Relaxed surfaces of FeNi4 (Cmmm)

Miller indices refer to the conventional cell with roughly a = 17.5 Å, b = 3.5 Å, c = 3.5 Å. A slab's termination, or an adsorbate's site, needn't be the most stable one. Unless it was free, the lattice is the bulk crystal's, which may come from another functional.

A (511) slab (12 Fe and 48 Ni atoms, net moment 71.7 μB), relaxed in r2SCAN:
60
Lattice="4.9646 0 0 1.2327 10.7228 0 0 0 24.2823" pbc="T T F"
Ni 2.501 1.393 7.115
Ni 4.958 1.404 7.115
Fe 1.246 3.537 7.097
Ni 3.73 3.538 7.115
Ni 2.48 5.7 7.122
Ni 4.981 5.698 7.121
Ni 1.245 7.84 7.118
Fe 3.728 7.856 7.106
Ni 2.472 10.002 7.146
Ni 4.96 9.98 7.127
Ni 1.248 2.112 9.095
Fe 3.729 2.106 9.078
Ni 2.487 4.259 9.106
Ni 4.973 4.26 9.108
Fe 1.246 6.419 9.085
Ni 3.729 6.413 9.113
Ni 2.491 8.534 9.099
Ni 4.965 8.554 9.113
Ni 1.236 10.681 9.127
Ni 3.723 10.697 9.119
Fe 1.251 0.664 11.123
Ni 3.733 0.677 11.132
Ni 2.492 2.822 11.126
Ni 4.975 2.82 11.127
Ni 1.249 4.973 11.129
Fe 3.733 4.981 11.141
Ni 2.488 7.122 11.133
Ni 4.972 7.101 11.121
Ni 3.725 9.247 11.126
Ni 1.245 9.266 11.145
Ni 2.494 5.664 13.138
Ni 1.251 7.808 13.149
Fe 4.971 9.948 13.141
Ni 2.496 1.386 13.156
Ni 4.979 1.385 13.156
Fe 1.255 3.542 13.159
Ni 3.738 3.53 13.151
Ni 4.978 5.682 13.157
Ni 3.731 7.828 13.161
Ni 2.489 9.956 13.154
Ni 1.258 2.094 15.187
Fe 3.741 2.101 15.204
Ni 2.502 4.248 15.155
Ni 4.981 4.232 15.163
Ni 1.248 6.395 15.184
Ni 3.739 6.375 15.169
Fe 2.492 8.511 15.197
Ni 4.974 8.517 15.169
Ni 1.252 10.67 15.176
Ni 3.73 10.67 15.174
Ni 1.267 4.927 17.137
Fe 1.26 0.67 17.185
Ni 3.741 0.669 17.167
Ni 2.512 2.803 17.168
Ni 4.97 2.814 17.168
Ni 3.743 4.949 17.156
Ni 2.494 7.089 17.164
Fe 4.975 7.074 17.176
Ni 1.259 9.23 17.16
Ni 3.722 9.232 17.161

A (100) slab (4 Fe and 16 Ni atoms, net moment 23.9 μB), relaxed in r2SCAN:
20
Lattice="3.5081 0 0 0 3.5129 0 0 0 29.9009" pbc="T T F"
Ni 1.754 0 7.144
Ni 0 1.756 7.144
Fe 0 0 8.792
Ni 1.754 1.756 8.833
Ni 1.754 0 10.588
Ni 0 1.756 10.586
Fe 0 0 12.343
Ni 1.754 1.756 12.338
Ni 1.754 0 14.062
Ni 0 1.756 14.088
Ni 0 0 15.839
Ni 1.754 1.756 15.813
Fe 1.754 0 17.558
Ni 0 1.756 17.562
Ni 0 0 19.313
Ni 1.754 1.756 19.315
Fe 1.754 0 21.109
Ni 0 1.756 21.068
Ni 0 0 22.757
Ni 1.754 1.756 22.757

A (711) slab (12 Fe and 48 Ni atoms, net moment 72.3 μB), relaxed in r2SCAN:
60
Lattice="4.9646 0 0 -1.253 12.3268 0 0 0 24.3679" pbc="T T F"
Ni 3.737 9.148 7.183
Ni 1.23 9.152 7.18
Fe 0.001 11.205 7.474
Ni 2.485 11.198 7.488
Ni 0.023 0.975 7.84
Ni 2.489 0.976 7.842
Ni 1.255 3.074 8.172
Fe 3.735 3.09 8.158
Ni 0.001 5.166 8.509
Ni 2.481 5.192 8.53
Ni 1.233 7.28 8.807
Ni 3.734 7.268 8.799
Ni 0.003 9.412 9.205
Fe 2.483 9.394 9.184
Ni 1.242 11.541 9.574
Ni 3.725 11.543 9.574
Fe 1.253 1.343 9.89
Ni 3.735 1.335 9.916
Ni 2.497 3.431 10.235
Ni 0.006 3.449 10.25
Ni 1.243 5.546 10.595
Ni 3.731 5.561 10.59
Fe 0.003 7.652 10.908
Ni 2.486 7.665 10.926
Ni 1.246 9.786 11.317
Ni 3.728 9.787 11.317
Ni 0.006 11.904 11.678
Fe 2.487 11.913 11.693
Ni 0.016 1.683 11.999
Ni 2.498 1.699 12.019
Ni 3.734 3.79 12.349
Ni 1.25 3.806 12.369
Ni 0.008 5.911 12.69
Fe 2.491 5.902 12.675
Ni 1.25 8.029 13.051
Ni 3.732 8.03 13.051
Ni 2.492 10.15 13.442
Fe 0.011 10.164 13.46
Ni -1.229 12.27 13.773
Ni 1.247 12.255 13.778
Ni 1.261 2.04 14.118
Ni 3.734 2.058 14.133
Fe 0.013 4.146 14.478
Ni 2.496 4.154 14.452
Ni 1.253 6.273 14.794
Ni 3.736 6.274 14.794
Ni 0.011 8.404 15.163
Fe 2.496 8.421 15.184
Ni 1.244 10.548 15.568
Ni 3.745 10.536 15.561
Ni 3.75 0.297 15.838
Ni 1.266 0.322 15.859
Ni 0.012 2.414 16.196
Fe 2.496 2.399 16.21
Ni 1.244 4.514 16.528
Ni 3.743 4.513 16.526
Fe 0.013 6.611 16.894
Ni 2.493 6.618 16.88
Ni 1.241 8.668 17.185
Ni 3.748 8.664 17.188

A (311) slab (10 Fe and 40 Ni atoms, net moment 59.9 μB), relaxed in r2SCAN:
50
Lattice="4.9646 0 0 -1.2462 9.5043 0 0 0 25.1149" pbc="T T F"
Ni 1.235 1.698 7.191
Ni 3.728 1.721 7.201
Ni 1.243 9.162 7.588
Fe 3.722 9.171 7.586
Ni 0.016 7.082 8.034
Ni 2.476 7.083 8.037
Fe 1.245 4.969 8.44
Ni 3.724 4.978 8.464
Ni 0.007 2.919 8.869
Ni 2.484 2.906 8.891
Ni 1.246 0.808 9.389
Ni 3.736 0.785 9.381
Fe 1.245 8.202 9.809
Ni 3.729 8.201 9.836
Ni 0.008 6.095 10.27
Ni 2.488 6.092 10.269
Ni 1.247 4.001 10.717
Fe 3.731 3.99 10.706
Ni 0.006 1.908 11.193
Ni 2.492 1.928 11.208
Ni 0.009 9.305 11.64
Ni 2.486 9.33 11.647
Ni 1.249 7.221 12.098
Fe 3.733 7.233 12.111
Ni 0.01 5.128 12.557
Ni 2.492 5.128 12.557
Fe 1.252 3.023 13.004
Ni 3.736 3.035 13.017
Ni 2.498 0.926 13.468
Ni 0.011 0.951 13.475
Ni 0.015 8.348 13.922
Ni 2.493 8.328 13.907
Fe 1.254 6.266 14.409
Ni 3.737 6.256 14.398
Ni 0.012 4.162 14.844
Ni 2.497 4.164 14.845
Ni 1.256 2.056 15.279
Fe 3.74 2.055 15.306
Ni -1.225 9.449 15.726
Ni 1.248 9.472 15.734
Ni 0.014 7.337 16.245
Ni 2.501 7.351 16.224
Ni 1.261 5.279 16.651
Fe 3.74 5.288 16.675
Ni 0.004 3.175 17.081
Ni 2.509 3.173 17.078
Fe 1.262 1.086 17.529
Ni 3.742 1.095 17.527
Ni 1.257 8.536 17.914
Ni 3.75 8.558 17.924

A (001) slab (6 Fe and 24 Ni atoms, net moment 36.2 μB), relaxed in r2SCAN with the first 10 atoms held:
30
Lattice="3.5081 0 0 -1.754 8.7446 0 0 0 22.9222" pbc="T T F"
Ni 0 0 10.583
Ni 1.754 1.754 10.583
Ni 0 3.508 10.583
Ni 1.754 5.236 10.583
Ni 0 6.991 10.583
Ni 1.754 0 12.339
Fe 0 1.767 12.339
Ni 1.754 3.482 12.339
Ni 0 5.263 12.339
Fe 1.754 6.978 12.339
Ni 0 0 7.138
Ni 1.754 1.749 7.131
Ni 0 3.511 7.148
Ni 1.754 5.234 7.148
Ni 0 6.996 7.131
Ni 1.754 0 8.827
Fe 0 1.763 8.794
Ni 1.754 3.492 8.819
Ni 0 5.253 8.819
Fe 1.754 6.982 8.794
Ni 0 0 14.111
Ni 1.754 1.753 14.115
Ni 0 3.495 14.096
Ni 1.754 5.25 14.096
Ni 0 6.992 14.115
Ni 1.754 0 15.786
Ni 1.754 3.511 15.78
Ni 0 5.234 15.78
Fe 0 1.767 15.877
Fe 1.754 6.978 15.877

A (911) slab (14 Fe and 56 Ni atoms, net moment 84.2 μB), relaxed in r2SCAN:
70
Lattice="4.9646 0 0 1.2259 14.186 0 0 0 25.7853" pbc="T T F"
Ni 1.232 7.742 7.216
Ni 3.739 7.743 7.215
Ni 2.485 9.74 7.771
Fe 4.967 9.743 7.758
Ni 1.236 11.779 8.376
Ni 3.735 11.778 8.374
Ni 1.242 5.74 8.67
Ni 3.725 5.742 8.668
Fe 2.482 13.835 8.941
Ni 4.966 13.817 8.952
Fe 2.484 7.748 9.234
Ni 4.967 7.768 9.261
Ni 2.488 1.666 9.537
Ni 4.967 1.686 9.558
Ni 1.242 9.819 9.885
Ni 3.726 9.82 9.886
Ni 1.255 3.722 10.067
Ni 3.722 3.733 10.076
Ni 2.482 11.877 10.477
Fe 4.965 11.889 10.453
Fe 4.968 5.764 10.722
Ni 2.488 5.784 10.753
Ni 1.245 13.917 11.042
Ni 3.717 13.932 11.06
Ni 1.245 7.854 11.402
Ni 3.73 7.854 11.402
Ni 1.253 1.799 11.646
Ni 3.729 1.783 11.65
Fe 2.487 9.914 12.029
Ni 4.97 9.909 12.016
Fe 2.489 3.831 12.213
Ni 4.973 3.841 12.233
Ni 1.244 11.972 12.603
Ni 3.727 11.958 12.583
Ni 1.25 5.894 12.893
Ni 3.732 5.894 12.893
Ni 2.481 14.003 13.182
Ni 4.962 14.017 13.202
Ni 2.491 7.948 13.552
Fe 4.975 7.958 13.572
Ni 2.494 1.88 13.77
Fe 4.977 1.875 13.757
Ni 1.247 9.99 14.14
Ni 3.735 10.005 14.135
Ni 1.254 3.934 14.383
Ni 3.734 3.934 14.383
Ni 4.973 12.043 14.726
Ni 2.48 12.058 14.743
Ni 4.976 6.005 15.033
Fe 2.496 6.025 15.063
Ni 1.243 14.098 15.308
Fe 3.724 14.086 15.332
Ni 1.244 8.067 15.718
Ni 3.742 8.056 15.709
Ni 1.257 1.97 15.9
Ni 3.738 1.969 15.899
Ni 2.497 10.103 16.227
Ni 4.976 10.123 16.248
Ni 2.497 4.021 16.524
Fe 4.98 4.041 16.552
Fe 1.243 12.14 16.845
Ni 3.723 12.158 16.833
Ni 1.258 6.049 17.115
Ni 3.738 6.047 17.118
Ni 1.263 0.01 17.409
Ni 3.729 0.011 17.411
Fe 2.497 2.045 18.027
Ni 4.979 2.049 18.014
Ni 1.267 4.046 18.57
Ni 3.725 4.046 18.57

A (421) slab (14 Fe and 56 Ni atoms, net moment 84.7 μB), relaxed in r2SCAN with the first 26 atoms held:
70
Lattice="7.8529 0 0 -2.3593 9.2908 0 0 0 24.3245" pbc="T T F"
Ni 2.346 4.567 10.316
Ni 0.775 6.458 10.471
Ni -0.796 8.374 10.617
Fe -0.009 0.988 10.767
Ni 6.273 2.916 10.909
Fe 4.701 4.844 11.05
Ni 3.13 6.748 11.201
Ni 1.559 8.664 11.346
Ni 2.346 1.265 11.501
Ni 0.775 3.181 11.647
Ni -0.796 5.097 11.793
Ni 5.485 6.988 11.948
Ni 3.914 8.905 12.094
Fe 4.701 1.518 12.244
Ni 3.13 3.446 12.386
Fe 1.559 5.374 12.527
Ni -0.013 7.278 12.678
Ni -1.584 9.194 12.823
Ni 7.056 1.795 12.978
Ni 5.485 3.711 13.124
Ni 3.914 5.627 13.27
Ni 2.342 7.518 13.425
Ni 3.13 0.144 13.571
Fe 1.559 2.048 13.721
Ni -0.013 3.976 13.863
Fe 6.269 5.904 14.004
Ni 1.557 9.011 7.216
Ni 2.396 1.654 7.343
Ni 0.828 3.506 7.478
Ni -0.757 5.44 7.638
Ni 5.539 7.325 7.789
Fe 3.889 9.189 7.878
Ni 4.709 1.854 8.003
Fe 3.146 3.791 8.134
Ni 1.555 5.691 8.266
Ni -0.005 7.581 8.399
Ni 0.763 0.209 8.53
Ni 7.049 2.092 8.69
Ni 5.491 4.031 8.825
Ni 3.926 5.938 8.95
Ni 2.345 7.817 9.134
Fe 3.131 0.455 9.293
Ni 1.547 2.373 9.448
Fe -0.01 4.296 9.573
Ni 6.267 6.202 9.745
Ni 4.69 8.126 9.879
Ni 5.491 0.728 10.039
Ni 3.92 2.661 10.18
Ni 4.682 7.796 14.139
Ni 5.492 0.441 14.272
Ni 3.919 2.333 14.459
Ni 2.359 4.241 14.593
Ni 0.781 6.171 14.74
Ni -0.785 8.07 14.882
Ni -0.013 0.697 15.018
Fe 6.232 2.631 15.246
Ni 4.692 4.529 15.358
Fe 3.11 6.412 15.587
Ni 1.582 8.342 15.625
Ni 2.349 0.951 15.833
Ni 0.769 2.852 15.931
Ni -0.812 4.799 16.047
Ni 5.498 6.69 16.176
Ni 3.909 8.584 16.312
Ni 4.708 1.174 16.446
Fe 3.154 3.115 16.568
Ni 1.493 5.005 16.701
Fe 0.021 7.031 16.846
Ni -1.637 8.839 16.971
Ni 7.043 1.442 17.1

A (510) slab (10 Fe and 40 Ni atoms, net moment 60.5 μB), relaxed in r2SCAN with the first 20 atoms held:
50
Lattice="3.5129 0 0 0 12.3849 0 0 0 25.3062" pbc="T T F"
Ni 1.756 2.444 10.802
Ni 1.756 4.925 10.805
Ni 1.756 7.387 10.791
Ni 1.756 9.868 10.795
Ni 1.756 12.349 10.798
Fe 0 1.211 12.049
Ni 0 3.664 12.025
Ni 0 6.164 12.048
Fe 0 8.617 12.024
Ni 0 11.107 12.037
Ni 1.756 2.441 13.282
Ni 1.756 4.903 13.268
Ni 1.756 7.384 13.271
Ni 1.756 9.864 13.275
Ni 1.756 12.345 13.279
Ni 0 1.18 14.502
Ni 0 3.68 14.525
Fe 0 6.133 14.501
Ni 0 8.622 14.513
Fe 0 11.112 14.526
Fe 0 1.198 7.176
Ni 0 3.701 7.204
Fe 0 6.212 7.194
Ni 0 8.629 7.176
Ni 0 11.114 7.183
Ni 1.756 2.445 8.271
Ni 1.756 4.946 8.275
Ni 1.756 7.423 8.298
Ni 1.756 9.865 8.297
Ni 1.756 12.358 8.269
Ni 0 1.208 9.553
Fe 0 3.698 9.578
Ni 0 6.145 9.551
Ni 0 8.652 9.588
Fe 0 11.102 9.552
Ni 1.756 2.421 15.726
Ni 1.756 4.9 15.735
Ni 1.756 7.385 15.741
Ni 1.756 9.865 15.746
Ni 1.756 12.345 15.732
Ni 0 1.192 17.015
Fe 0 3.653 17.022
Ni 0 6.138 16.988
Fe 0 8.627 17.041
Ni 0 11.107 17.009
Ni 1.756 2.429 18.128
Ni 1.756 4.89 18.129
Ni 1.756 7.385 18.133
Ni 1.756 9.851 18.138
Ni 1.756 12.346 18.116

A (111) slab (10 Fe and 40 Ni atoms, net moment 60.5 μB), relaxed in r2SCAN with the first 18 atoms held:
50
Lattice="4.9646 0 0 1.2394 8.8323 0 0 0 25.9389" pbc="T T F"
Ni 2.489 1.039 11.003
Fe 4.971 1.052 11.005
Ni 2.489 4.487 11.492
Ni 4.971 4.513 11.496
Ni 2.489 7.96 11.985
Ni 4.971 7.96 11.985
Ni 1.25 2.601 12.478
Ni 3.732 2.575 12.475
Ni 1.25 6.049 12.968
Fe 3.732 6.037 12.966
Fe 2.492 0.703 13.462
Ni 4.975 0.69 13.461
Ni 4.975 4.138 13.95
Ni 2.492 4.164 13.954
Ni 2.492 7.611 14.443
Ni 4.975 7.611 14.443
Ni 1.253 2.227 14.932
Ni 3.735 2.252 14.936
Ni 2.497 8.631 7.189
Ni 4.959 8.632 7.188
Ni 1.247 3.286 7.674
Ni 3.717 3.264 7.662
Ni 1.241 6.739 8.083
Fe 3.727 6.735 8.074
Fe 2.483 1.403 8.51
Ni 4.968 1.392 8.54
Ni 4.966 4.85 9.018
Ni 2.486 4.86 8.996
Ni 2.493 8.311 9.541
Ni 4.966 8.31 9.538
Ni 1.249 2.928 10.031
Ni 3.729 2.953 10.028
Fe 1.246 6.377 10.499
Ni 3.728 6.39 10.509
Fe 1.254 5.701 15.429
Ni 3.734 5.712 15.427
Ni 2.499 0.333 15.924
Fe 4.979 0.347 15.923
Ni 2.498 3.792 16.396
Ni 4.974 3.82 16.396
Ni 2.501 7.244 16.95
Ni 4.973 7.244 16.942
Ni 1.263 1.891 17.399
Ni 3.737 1.881 17.421
Ni 1.255 5.349 17.869
Fe 3.741 5.335 17.869
Ni 0.02 0.006 18.262
Fe 2.5 0.027 18.279
Ni 4.98 3.45 18.744
Ni 2.511 3.476 18.75

A (421) slab (14 Fe and 56 Ni atoms, net moment 84.8 μB), relaxed in r2SCAN with the first 26 atoms held:
70
Lattice="7.8529 0 0 -2.3593 9.2908 0 0 0 24.3332" pbc="T T F"
Ni 3.918 5.928 10.325
Ni 2.346 7.844 10.471
Fe 3.134 0.458 10.621
Ni 1.563 2.386 10.763
Fe -0.009 4.314 10.904
Ni 6.273 6.218 11.055
Ni 4.701 8.134 11.2
Ni 5.489 0.735 11.355
Ni 3.918 2.651 11.501
Ni 2.346 4.567 11.647
Ni 0.775 6.458 11.802
Ni -0.796 8.374 11.948
Fe -0.009 0.988 12.098
Ni 6.273 2.916 12.24
Fe 4.701 4.844 12.381
Ni 3.13 6.748 12.532
Ni 1.559 8.664 12.677
Ni 2.346 1.265 12.832
Ni 0.775 3.181 12.978
Ni -0.796 5.097 13.124
Ni 5.485 6.988 13.279
Ni 3.914 8.905 13.425
Fe 4.701 1.518 13.575
Ni 3.13 3.446 13.717
Fe 1.559 5.374 13.858
Ni -0.013 7.278 14.009
Ni 5.507 1.12 7.199
Ni 3.967 2.992 7.348
Ni 2.394 4.915 7.502
Ni 0.835 6.792 7.647
Fe -0.839 8.648 7.769
Ni -0.006 1.339 7.881
Fe 6.282 3.264 7.996
Ni 4.698 5.167 8.142
Ni 3.147 7.069 8.271
Ni 1.551 8.964 8.391
Ni 2.336 1.558 8.54
Ni 0.774 3.501 8.683
Ni -0.79 5.409 8.796
Ni 5.481 7.296 8.997
Fe 3.951 9.195 9.091
Ni 4.697 1.833 9.301
Fe 3.132 3.758 9.436
Ni 1.557 5.672 9.598
Ni -0.024 7.593 9.733
Ni 0.774 0.196 9.886
Ni 7.057 2.127 10.042
Ni 5.496 4.041 10.173
Ni -1.581 9.191 14.13
Ni 7.057 1.799 14.307
Ni 5.495 3.708 14.445
Ni 3.923 5.643 14.586
Ni 2.367 7.534 14.751
Ni 3.142 0.158 14.872
Fe 1.561 2.072 15.037
Ni -0.02 4.01 15.211
Fe 6.242 5.881 15.445
Ni 4.724 7.823 15.483
Ni 5.496 0.433 15.684
Ni 3.918 2.314 15.797
Ni 2.33 4.278 15.921
Ni 0.784 6.166 16.056
Ni -0.806 8.054 16.179
Ni -0.005 0.669 16.327
Fe 6.296 2.605 16.464
Ni 4.634 4.463 16.549
Fe 3.185 6.47 16.704
Ni 1.498 8.337 16.824
Ni 2.304 0.888 16.973
Ni 0.797 2.822 17.119

A (911) slab (14 Fe and 56 Ni atoms, net moment 84.5 μB), relaxed in r2SCAN:
70
Lattice="4.9646 0 0 1.2259 14.186 0 0 0 24.573" pbc="T T F"
Fe 4.966 9.681 7.212
Ni 2.485 9.802 7.201
Ni 4.968 3.639 7.514
Ni 2.487 3.655 7.523
Ni 1.229 11.777 7.769
Ni 3.742 11.777 7.767
Ni 1.239 5.66 8.039
Ni 3.733 5.659 8.039
Fe 2.478 13.828 8.331
Ni 4.963 13.808 8.342
Fe 2.486 7.756 8.484
Ni 4.968 7.721 8.599
Ni 2.489 1.654 8.864
Ni 4.972 1.67 8.9
Ni 1.24 9.781 9.253
Ni 3.729 9.782 9.255
Ni 1.258 3.72 9.552
Ni 3.716 3.725 9.558
Ni 2.483 11.862 9.87
Fe 4.967 11.878 9.853
Ni 2.488 5.812 10.141
Fe 4.968 5.783 10.139
Ni 1.244 13.906 10.435
Ni 3.717 13.925 10.452
Ni 1.254 7.849 10.745
Ni 3.723 7.849 10.745
Ni 1.253 1.791 11.036
Ni 3.727 1.773 11.036
Fe 2.487 9.918 11.414
Ni 4.97 9.906 11.396
Fe 2.49 3.836 11.679
Ni 4.973 3.84 11.677
Ni 1.243 11.965 12.001
Ni 3.726 11.953 11.98
Ni 1.25 5.894 12.286
Ni 3.732 5.894 12.286
Ni 2.482 14.009 12.572
Ni 4.963 14.021 12.593
Ni 2.491 7.949 12.896
Fe 4.974 7.953 12.894
Ni 2.494 1.883 13.177
Fe 4.977 1.871 13.159
Ni 1.246 9.998 13.537
Ni 3.737 10.016 13.537
Ni 1.245 3.939 13.828
Ni 3.741 3.94 13.828
Ni 2.481 12.069 14.138
Ni 4.972 12.05 14.121
Fe 2.496 6.006 14.434
Ni 4.976 5.976 14.432
Ni 1.242 14.112 14.703
Fe 3.723 14.097 14.72
Ni 1.241 8.069 15.021
Ni 3.748 8.064 15.015
Ni 1.259 2.008 15.32
Ni 3.735 2.006 15.318
Ni 2.492 10.119 15.673
Ni 4.975 10.134 15.709
Ni 2.496 4.067 15.974
Fe 4.978 4.032 16.088
Fe 1.247 12.147 16.242
Ni 3.726 12.167 16.231
Ni 1.261 6.129 16.534
Ni 3.731 6.129 16.534
Ni 1.27 0.011 16.804
Ni 3.722 0.012 16.806
Ni 2.496 8.149 17.059
Ni 4.977 8.134 17.05
Ni 4.979 1.987 17.372
Fe 2.497 2.107 17.361

A (111) slab (10 Fe and 40 Ni atoms, net moment 60.2 μB), relaxed in r2SCAN:
50
Lattice="4.9646 0 0 1.2394 8.8323 0 0 0 25.9353" pbc="T T F"
Fe 2.487 1.409 7.187
Ni 4.964 1.378 7.201
Ni 2.479 4.847 7.66
Ni 4.972 4.824 7.668
Ni 2.486 8.324 8.071
Ni 4.972 8.324 8.071
Ni 1.249 2.951 8.518
Ni 3.726 2.956 8.545
Fe 1.242 6.408 8.987
Ni 3.726 6.414 9.002
Ni 2.488 1.037 9.536
Fe 4.971 1.035 9.524
Ni 2.486 4.489 10.027
Ni 4.973 4.512 10.034
Ni 2.489 7.95 10.517
Ni 4.972 7.95 10.519
Ni 1.244 2.595 11.011
Ni 3.731 2.574 11.012
Ni 1.25 6.05 11.492
Fe 3.73 6.042 11.478
Fe 2.491 0.699 11.991
Ni 4.974 0.689 11.991
Ni 4.972 4.139 12.464
Ni 2.493 4.164 12.473
Ni 2.492 7.611 12.968
Ni 4.975 7.611 12.968
Ni 1.252 2.226 13.462
Ni 3.738 2.252 13.471
Fe 1.255 5.691 13.944
Ni 3.736 5.702 13.944
Ni 2.496 0.341 14.443
Fe 4.98 0.348 14.457
Ni 2.501 3.795 14.924
Ni 4.979 3.817 14.923
Ni 2.496 7.273 15.418
Ni 4.978 7.272 15.417
Ni 1.259 1.901 15.908
Ni 3.737 1.878 15.901
Ni 1.258 5.354 16.399
Fe 3.739 5.356 16.411
Ni 1.259 8.809 16.933
Fe 3.743 8.815 16.949
Ni 2.497 3.44 17.418
Ni 4.984 3.435 17.39
Ni 2.499 6.899 17.865
Ni 4.978 6.899 17.864
Ni 1.266 1.543 18.275
Ni 3.739 1.567 18.267
Fe 1.259 4.981 18.748
Ni 3.746 5.013 18.734

A (312) slab (14 Fe and 56 Ni atoms, net moment 85.1 μB), relaxed in r2SCAN with the first 26 atoms held:
70
Lattice="7.8465 0 0 -3.1412 9.0564 0 0 0 24.6011" pbc="T T F"
Ni 0.004 2.341 10.398
Ni 5.496 5.933 10.553
Fe 6.282 0.48 10.71
Ni 3.928 4.035 10.854
Ni 1.573 7.626 11.009
Ni 2.359 2.162 11.163
Fe 0.004 5.716 11.307
Ni 0.791 0.264 11.465
Ni 6.282 3.856 11.62
Ni 3.928 7.422 11.767
Ni 4.714 1.932 11.915
Ni 2.359 5.524 12.069
Fe 3.145 0.072 12.227
Ni 0.791 3.626 12.371
Ni -1.564 7.218 12.525
Ni 7.069 1.753 12.68
Fe 4.714 5.308 12.824
Ni 2.359 8.911 12.982
Ni 3.145 3.447 13.136
Ni 0.791 7.014 13.284
Ni 1.577 1.524 13.431
Ni -0.778 5.116 13.586
Fe 4.714 8.72 13.743
Ni 5.5 3.218 13.887
Ni 3.145 6.809 14.042
Ni 3.932 1.345 14.196
Ni 0 5.051 7.235
Ni -2.361 8.599 7.347
Ni 6.321 3.172 7.496
Ni 3.926 6.748 7.645
Fe 4.66 1.343 7.77
Ni 2.348 4.858 7.922
Ni -0.002 8.431 8.029
Ni 0.782 2.971 8.167
Fe -1.582 6.525 8.251
Ni 7.046 1.077 8.426
Ni 4.708 4.644 8.55
Ni 2.343 8.282 8.721
Ni 3.127 2.782 8.865
Ni 0.802 6.386 9.032
Fe 1.605 0.903 9.129
Ni -0.779 4.457 9.361
Ni 4.702 8.053 9.508
Ni 5.478 2.574 9.663
Fe 3.133 6.137 9.797
Ni 3.917 0.682 9.947
Ni 1.569 4.261 10.119
Ni -0.787 7.824 10.265
Fe 1.58 4.899 14.354
Ni -0.775 8.501 14.504
Ni 0.01 3.042 14.656
Ni 5.507 6.609 14.788
Ni 6.306 1.117 14.927
Ni 3.935 4.69 15.084
Fe 1.584 8.293 15.256
Ni 2.362 2.779 15.428
Ni -0.011 6.371 15.584
Ni 0.808 0.93 15.723
Fe 6.251 4.516 15.968
Ni 3.933 8.118 16.026
Ni 4.713 2.601 16.174
Ni 2.339 6.165 16.321
Ni 3.144 0.715 16.458
Ni 0.797 4.279 16.552
Fe -1.541 7.876 16.719
Ni -0.819 2.397 16.807
Ni 4.65 6.035 16.938
Ni 5.46 0.558 17.102
Fe 3.218 4.091 17.237
Ni 0.813 7.702 17.394

A (312) slab (14 Fe and 56 Ni atoms, net moment 85 μB), relaxed in r2SCAN with the first 26 atoms held:
70
Lattice="7.8465 0 0 -3.1412 9.0564 0 0 0 24.608" pbc="T T F"
Ni 5.496 5.933 10.405
Fe 6.282 0.48 10.563
Ni 3.928 4.035 10.707
Ni 1.573 7.626 10.861
Ni 2.359 2.162 11.016
Fe 0.004 5.716 11.16
Ni 0.791 0.264 11.318
Ni 6.282 3.856 11.472
Ni 3.928 7.422 11.62
Ni 4.714 1.932 11.767
Ni 2.359 5.524 11.922
Fe 3.145 0.072 12.079
Ni 0.791 3.626 12.223
Ni -1.564 7.218 12.378
Ni 7.069 1.753 12.532
Fe 4.714 5.308 12.676
Ni 2.359 8.911 12.834
Ni 3.145 3.447 12.988
Ni 0.791 7.014 13.136
Ni 1.577 1.524 13.284
Ni -0.778 5.116 13.438
Fe 4.714 8.72 13.596
Ni 5.5 3.218 13.74
Ni 3.145 6.809 13.894
Ni 3.932 1.345 14.049
Fe 1.577 4.899 14.193
Ni -2.33 8.582 7.212
Ni 6.279 3.147 7.363
Ni 3.953 6.743 7.502
Fe 4.685 1.322 7.638
Ni 2.397 4.843 7.805
Ni 0.005 8.437 7.897
Ni 0.774 2.99 8.047
Fe -1.558 6.51 8.153
Ni 7.059 1.069 8.278
Ni 4.717 4.647 8.416
Ni 2.345 8.263 8.577
Ni 3.143 2.775 8.717
Ni 0.79 6.345 8.875
Fe 1.607 0.915 8.981
Ni -0.767 4.47 9.195
Ni 4.708 8.055 9.361
Ni 5.49 2.582 9.514
Fe 3.136 6.141 9.651
Ni 3.919 0.678 9.813
Ni 1.557 4.262 9.962
Ni -0.784 7.822 10.116
Ni 0.007 2.334 10.257
Ni -0.77 8.503 14.358
Ni -0.003 3.049 14.503
Ni 5.512 6.612 14.649
Ni 6.304 1.118 14.783
Ni 3.947 4.698 14.936
Fe 1.585 8.294 15.103
Ni 2.378 2.796 15.242
Ni -0.007 6.372 15.431
Ni 0.789 0.896 15.567
Fe 6.26 4.516 15.83
Ni 3.926 8.104 15.879
Ni 4.732 2.617 16.028
Ni 2.345 6.17 16.164
Ni 3.148 0.729 16.345
Ni 0.804 4.297 16.443
Fe -1.541 7.884 16.586
Ni -0.759 2.384 16.698
Ni 4.653 6.025 16.804
Ni 5.48 0.565 16.951
Fe 3.186 4.056 17.111
Ni 0.822 7.712 17.24
Ni 1.587 2.231 17.39
